Relaxed structures: Im-3m Na(110) on P6422 TaSi2(10-10)

8 cells of Na(110) on 3 of TaSi2(10-10), with [001] along [1-21-3]; the film is strained by −1.3% and −4.1% in the plane and +2.2% along its normal. The learned potential PET-MAD placed the film on the substrate, for up to three pairs of terminations. DFT then relaxed up to 6 Å on each side of the interface, with the rest of the substrate held and the rest of the film rigid, and the same atoms of each slab alone.

The interface (Na32Si54Ta27), relaxed in r2SCAN+rVV10:
113
Lattice="4.7672 6.5525 0 -9.5344 6.5525 0 0 0 35.84" pbc="T T F"
Si -3.395 2.404 6.892
Si 1.372 2.404 6.892
Si -6.132 6.343 6.896
Si -1.365 6.343 6.896
Si 3.402 6.343 6.896
Si -3.395 8.957 6.892
Si -4.768 4.369 7.319
Si -0.001 4.369 7.319
Si -4.768 10.921 7.319
Ta -8.403 6.559 8.047
Ta -3.635 6.559 8.047
Ta 1.132 6.559 8.047
Ta -1.13 2.18 8.05
Ta -5.897 8.733 8.05
Ta -1.13 8.733 8.05
Si -2.383 4.37 8.671
Si 2.384 4.37 8.671
Si -2.383 10.922 8.671
Si 1.273 2.169 9.477
Si -6.037 6.571 9.477
Si -1.269 6.571 9.477
Si 3.498 6.571 9.477
Si -3.494 8.721 9.477
Si 1.273 8.721 9.477
Ta -4.77 4.369 10.095
Ta -0.003 4.369 10.095
Ta -4.77 10.921 10.095
Si -8.296 6.534 10.748
Si -3.529 6.534 10.748
Si 1.238 6.534 10.748
Si -1.238 2.205 10.752
Si -6.005 8.757 10.752
Si -1.238 8.757 10.752
Si -2.385 4.369 11.365
Si 2.382 4.369 11.365
Si -2.385 10.922 11.365
Ta 1.192 2.184 12.129
Ta -5.959 6.553 12.129
Ta -1.192 6.553 12.129
Ta 3.575 6.553 12.129
Ta -3.575 8.737 12.129
Ta 1.192 8.737 12.129
Si -4.768 4.37 12.876
Si 0 4.369 12.873
Si -4.768 10.918 12.876
Si -1.138 2.176 13.548
Si 1.138 6.562 13.549
Si -8.396 6.56 13.553
Si -3.63 6.566 13.563
Si -5.905 8.723 13.563
Si -1.139 8.728 13.558
Ta -2.385 4.364 14.192
Ta 2.383 4.372 14.19
Ta -2.384 10.921 14.195
Si 1.123 2.202 14.864
Si -5.887 6.535 14.882
Si -1.124 6.533 14.868
Si 3.649 6.542 14.857
Si 1.116 8.749 14.862
Si -3.648 8.756 14.883
Si -4.76 4.373 15.458
Si 0.002 4.369 15.46
Si -4.778 10.915 15.459
Ta -1.225 2.212 16.231
Ta -8.316 6.537 16.238
Ta 1.224 6.53 16.231
Ta -1.22 8.745 16.249
Ta -3.545 6.555 16.256
Ta -5.99 8.738 16.255
Si -2.387 10.918 17.124
Si -2.393 4.377 17.153
Si 2.385 4.362 17.156
Si 1.02 2.154 17.619
Si -1.007 6.565 17.644
Si 3.708 6.585 17.588
Si 1.054 8.697 17.62
Si -5.764 6.596 17.729
Si -3.765 8.711 17.735
Ta -4.791 4.324 18.095
Ta -0.007 4.344 18.116
Ta -4.748 10.98 18.103
Na 1.981 6.043 19.841
Na -3.023 6.317 19.777
Na -6.656 9.104 19.814
Na -2.184 2.958 19.986
Na 0.248 0.641 20.144
Na -0.457 8.274 20.135
Na -6.385 5.71 20.538
Na -3.392 9.581 20.663
Na -0.092 4.527 22.195
Na -5.957 11.14 22.83
Na -3.823 4.384 22.902
Na -4.938 7.734 23.316
Na 2.239 7.742 23.297
Na -1.382 7.627 23.4
Na -8.462 7.935 23.381
Na -2.536 11.069 23.607
Na -1.36 2.866 26.325
Na -6.128 6.143 26.325
Na -2.552 6.143 26.325
Na 1.023 6.142 26.325
Na -7.319 9.419 26.325
Na -3.744 9.419 26.325
Na -0.169 9.419 26.325
Na -4.936 12.695 26.325
Na -3.741 4.51 29.278
Na -0.165 4.51 29.278
Na -8.508 7.786 29.278
Na -4.933 7.786 29.278
Na -1.357 7.786 29.278
Na 2.218 7.786 29.278
Na -6.124 11.062 29.278
Na -2.549 11.062 29.278

The strained slab of Im-3m Na(110) alone (Na32), relaxed in r2SCAN+rVV10:
32
Lattice="4.7672 6.5525 0 -9.5344 6.5525 0 0 0 22.4" pbc="T T F"
Na -1.366 2.879 6.658
Na -6.133 6.155 6.658
Na -2.558 6.155 6.658
Na 1.018 6.155 6.658
Na -7.325 9.432 6.658
Na -3.749 9.432 6.658
Na -0.174 9.432 6.658
Na -4.941 12.708 6.658
Na -3.752 4.515 9.688
Na -0.177 4.515 9.688
Na -8.519 7.792 9.688
Na -4.944 7.792 9.688
Na -1.369 7.792 9.688
Na 2.207 7.792 9.688
Na -6.136 11.068 9.688
Na -2.56 11.068 9.688
Na -1.366 2.873 12.69
Na -6.133 6.149 12.69
Na -2.558 6.149 12.69
Na 1.018 6.149 12.69
Na -7.325 9.426 12.69
Na -3.749 9.426 12.69
Na -0.174 9.426 12.69
Na -4.941 12.702 12.69
Na -3.746 4.516 15.643
Na -0.171 4.516 15.643
Na -8.513 7.793 15.643
Na -4.938 7.793 15.643
Na -1.363 7.793 15.643
Na 2.213 7.793 15.643
Na -6.13 11.069 15.643
Na -2.554 11.069 15.643

The interface (Na32Si54Ta27), relaxed in r2SCAN+rVV10:
113
Lattice="4.7672 6.5525 0 -9.5344 6.5525 0 0 0 35.84" pbc="T T F"
Ta -2.383 4.369 6.746
Ta 2.384 4.369 6.746
Ta -2.383 10.921 6.746
Si 1.293 2.124 7.058
Si -6.05 6.613 7.054
Si -1.283 6.613 7.054
Si 3.484 6.613 7.054
Si -3.474 8.677 7.058
Si 1.293 8.677 7.058
Si -4.766 4.371 7.698
Si 0.001 4.371 7.698
Si -4.766 10.923 7.698
Ta -1.201 2.202 8.512
Ta -8.334 6.541 8.506
Ta -3.567 6.541 8.506
Ta 1.2 6.541 8.506
Ta -5.968 8.754 8.512
Ta -1.201 8.754 8.512
Si -2.383 4.37 9.334
Si 2.384 4.37 9.334
Si -2.383 10.923 9.334
Si 1.231 2.187 9.881
Si -5.997 6.548 9.876
Si -1.23 6.548 9.876
Si 3.538 6.548 9.876
Si -3.537 8.74 9.881
Si 1.231 8.74 9.881
Ta -4.767 4.366 10.588
Ta 0 4.366 10.588
Ta -4.767 10.918 10.588
Si -1.251 2.18 11.213
Si -8.283 6.556 11.209
Si -3.516 6.556 11.209
Si 1.251 6.556 11.209
Si -6.018 8.733 11.213
Si -1.251 8.733 11.213
Si -2.384 4.368 11.856
Si 2.384 4.368 11.856
Si -2.384 10.921 11.856
Ta 1.192 2.184 12.61
Ta -5.959 6.553 12.61
Ta -1.192 6.553 12.61
Ta 3.575 6.553 12.61
Ta -3.575 8.737 12.61
Ta 1.192 8.737 12.61
Si -4.767 4.367 13.384
Si 0 4.369 13.383
Si -4.766 10.923 13.381
Si -1.144 2.181 14.036
Si -8.391 6.556 14.044
Si -3.625 6.557 14.038
Si 1.143 6.556 14.036
Si -5.908 8.732 14.039
Si -1.143 8.734 14.046
Ta -2.382 4.371 14.632
Ta 2.383 4.366 14.628
Ta -2.383 10.922 14.645
Si 3.65 6.521 15.347
Si 1.11 2.213 15.353
Si -5.881 6.519 15.354
Si -1.111 6.526 15.357
Si -3.651 8.771 15.351
Si 1.116 8.769 15.351
Si -4.761 4.365 16.093
Si 0 4.369 16.086
Si -4.772 10.925 16.087
Ta -1.25 2.135 16.729
Ta -3.51 6.607 16.727
Ta 1.246 6.604 16.734
Ta -6.022 8.685 16.727
Ta -8.296 6.613 16.762
Ta -1.239 8.678 16.766
Si 2.363 4.346 17.319
Si -2.36 4.39 17.329
Si -2.381 10.927 17.36
Si 1.018 2.426 18.127
Si 3.641 6.299 18.059
Si -5.805 6.354 18.068
Si -3.722 8.953 18.052
Si 1.125 8.992 18.088
Si -1.024 6.312 18.152
Na -5.399 4.119 19.862
Na -4.256 11.168 19.858
Na 1.501 4.779 20.032
Na -1.801 4.075 20.156
Na -3.145 7.167 20.178
Na -6.505 8.152 20.185
Na -0.534 1.24 20.381
Na 0.354 7.612 20.451
Na -4.4 6 23.244
Na -7.861 6.087 23.174
Na 2.848 6.055 23.235
Na -1.896 9.32 23.166
Na -3.054 2.781 23.293
Na 0.614 2.856 23.265
Na -0.823 5.998 23.298
Na -5.352 9.393 23.268
Na -0.711 1.155 26.296
Na -5.478 4.431 26.296
Na -1.902 4.431 26.296
Na 1.673 4.431 26.296
Na -6.67 7.707 26.296
Na -3.094 7.707 26.296
Na 0.481 7.707 26.296
Na -4.286 10.983 26.296
Na -3.091 2.798 29.249
Na 0.484 2.798 29.249
Na -7.858 6.074 29.249
Na -4.283 6.074 29.249
Na -0.707 6.074 29.249
Na 2.868 6.074 29.249
Na -5.474 9.35 29.249
Na -1.899 9.35 29.249
